Relaxed surfaces of Os4GeSi3 (P21)

Miller indices refer to the conventional cell with roughly a = 9.6 Å, b = 4.8 Å, c = 4.8 Å, beta = 89.7°. A slab's termination, or an adsorbate's site, needn't be the most stable one. Unless it was free, the lattice is the bulk crystal's, which may come from another functional.

A (100) slab (2 Ge, 8 Os and 6 Si atoms), relaxed in RPBE:
16
Lattice="4.8509 0 0 0 4.8636 0 0 0 22.8151" pbc="T T F"
Ge 1.627 1.967 7.27
Os 0.723 4.419 7.608
Si 3.172 4.466 8.163
Os 4.152 1.917 8.485
Os 1.809 3.013 9.723
Si 0.803 0.526 9.786
Si 4.045 2.897 10.67
Os 3.004 0.62 10.832
Os 0.579 4.344 11.983
Si 1.619 2.067 12.145
Si 3.228 4.438 13.029
Os 4.234 1.951 13.092
Os 1.726 3.047 14.33
Si 0.747 0.498 14.652
Os 3.148 0.546 15.207
Ge 4.053 2.997 15.545

A (100) slab with C added as an adsorbate (1 C, 4 Ge, 16 Os and 12 Si atoms), relaxed in RPBE with the first 20 atoms held:
33
Lattice="4.8509 4.8636 0 -4.8509 4.8636 0 0 0 22.8151" pbc="T T F"
Ge 1.627 1.967 6.02
Ge 1.627 6.831 6.02
Os -4.128 4.419 6.358
Os 0.723 4.419 6.358
Si -1.678 4.466 6.913
Si 3.172 4.466 6.913
Os -0.699 1.917 7.235
Os -0.699 6.781 7.235
Os 1.809 3.013 8.473
Si -4.048 5.39 8.536
Si 0.803 5.39 8.536
Os 1.809 7.877 8.473
Si -0.806 2.897 9.42
Si -0.806 7.761 9.42
Os -1.847 5.484 9.582
Os 3.004 5.484 9.582
Os -4.272 4.344 10.733
Os 0.579 4.344 10.733
Si 1.619 2.067 10.895
Si 1.619 6.931 10.895
Si -1.591 4.434 11.763
Si 3.188 4.39 11.769
Os -0.616 1.912 11.886
Os -0.664 6.827 11.87
Os 1.805 7.861 13.072
Os 1.559 3.023 13.154
Si -4.195 5.154 13.332
Si 0.917 5.502 13.254
Os 3.182 5.205 14.015
Os -1.298 5.072 14.074
C -2.665 6.347 14.098
Ge -0.539 7.767 14.422
Ge -0.85 2.616 14.549

A (100) slab with C added as an adsorbate (1 C, 4 Ge, 16 Os and 12 Si atoms), relaxed in RPBE with the first 20 atoms held:
33
Lattice="4.8509 4.8636 0 -4.8509 4.8636 0 0 0 22.8151" pbc="T T F"
Ge 1.627 1.967 6.02
Ge 1.627 6.831 6.02
Os -4.128 4.419 6.358
Os 0.723 4.419 6.358
Si -1.678 4.466 6.913
Si 3.172 4.466 6.913
Os -0.699 1.917 7.235
Os -0.699 6.781 7.235
Os 1.809 3.013 8.473
Si -4.048 5.39 8.536
Si 0.803 5.39 8.536
Os 1.809 7.877 8.473
Si -0.806 2.897 9.42
Si -0.806 7.761 9.42
Os -1.847 5.484 9.582
Os 3.004 5.484 9.582
Os -4.272 4.344 10.733
Os 0.579 4.344 10.733
Si 1.619 2.067 10.895
Si 1.619 6.931 10.895
Si -1.664 4.385 11.733
Os -0.616 1.977 11.805
Si 3.225 4.456 11.767
Os -0.674 6.826 11.831
Os 1.678 7.85 13.138
Os 1.762 3.054 13.168
Si 0.602 5.265 13.237
Si -4.229 5.292 13.344
Os -1.797 5.313 13.887
Os 2.983 5.518 13.944
Ge -0.744 3.001 14.295
Ge -0.436 7.375 14.538
C 2.877 3.821 14.73

A (100) slab with C added as an adsorbate (1 C, 4 Ge, 16 Os and 12 Si atoms), relaxed in RPBE with the first 20 atoms held:
33
Lattice="4.8509 4.8636 0 -4.8509 4.8636 0 0 0 22.8151" pbc="T T F"
Ge 1.627 1.967 6.02
Ge 1.627 6.831 6.02
Os -4.128 4.419 6.358
Os 0.723 4.419 6.358
Si -1.678 4.466 6.913
Si 3.172 4.466 6.913
Os -0.699 1.917 7.235
Os -0.699 6.781 7.235
Os 1.809 3.013 8.473
Si -4.048 5.39 8.536
Si 0.803 5.39 8.536
Os 1.809 7.877 8.473
Si -0.806 2.897 9.42
Si -0.806 7.761 9.42
Os -1.847 5.484 9.582
Os 3.004 5.484 9.582
Os -4.272 4.344 10.733
Os 0.579 4.344 10.733
Si 1.619 2.067 10.895
Si 1.619 6.931 10.895
Si -1.648 4.405 11.702
Os -0.624 1.964 11.801
Si 3.233 4.442 11.793
Os -0.62 6.737 11.944
Os 1.731 3.006 13.07
Os 1.752 7.96 13.104
Si 0.778 5.282 13.392
Si -4.115 5.397 13.411
Os 3.139 5.483 13.949
Os -1.672 5.504 14.126
Ge -0.714 3 14.253
Ge -0.612 8.079 14.336
C -1.181 6.429 15.558

A (100) slab (4 Ge, 16 Os and 12 Si atoms), relaxed in RPBE with the first 20 atoms held:
32
Lattice="4.8509 4.8636 0 -4.8509 4.8636 0 0 0 22.8151" pbc="T T F"
Ge 1.627 1.967 6.02
Ge 1.627 6.831 6.02
Os -4.128 4.419 6.358
Os 0.723 4.419 6.358
Si -1.678 4.466 6.913
Si 3.172 4.466 6.913
Os -0.699 1.917 7.235
Os -0.699 6.781 7.235
Os 1.809 3.013 8.473
Si -4.048 5.39 8.536
Si 0.803 5.39 8.536
Os 1.809 7.877 8.473
Si -0.806 2.897 9.42
Si -0.806 7.761 9.42
Os -1.847 5.484 9.582
Os 3.004 5.484 9.582
Os -4.272 4.344 10.733
Os 0.579 4.344 10.733
Si 1.619 2.067 10.895
Si 1.619 6.931 10.895
Os -0.618 1.951 11.842
Si -1.623 4.437 11.778
Si 3.228 4.437 11.778
Os -0.618 6.815 11.842
Os 1.726 3.047 13.081
Os 1.726 7.91 13.081
Si -4.11 5.36 13.401
Si 0.741 5.36 13.401
Os -1.708 5.41 13.954
Os 3.143 5.41 13.954
Ge -0.796 2.997 14.292
Ge -0.796 7.861 14.292
